Relaxed crystal structures

BiIrTe (P213), relaxed in r2SCAN:
{"group": "P2_13", "cell": {"a": 6.568}, "sites": [["Bi", "4a", 0.1188, 0.1188, 0.1188], ["Ir", "4a", 0.7567, 0.7567, 0.7567], ["Te", "4a", 0.3754, 0.3754, 0.3754]]}
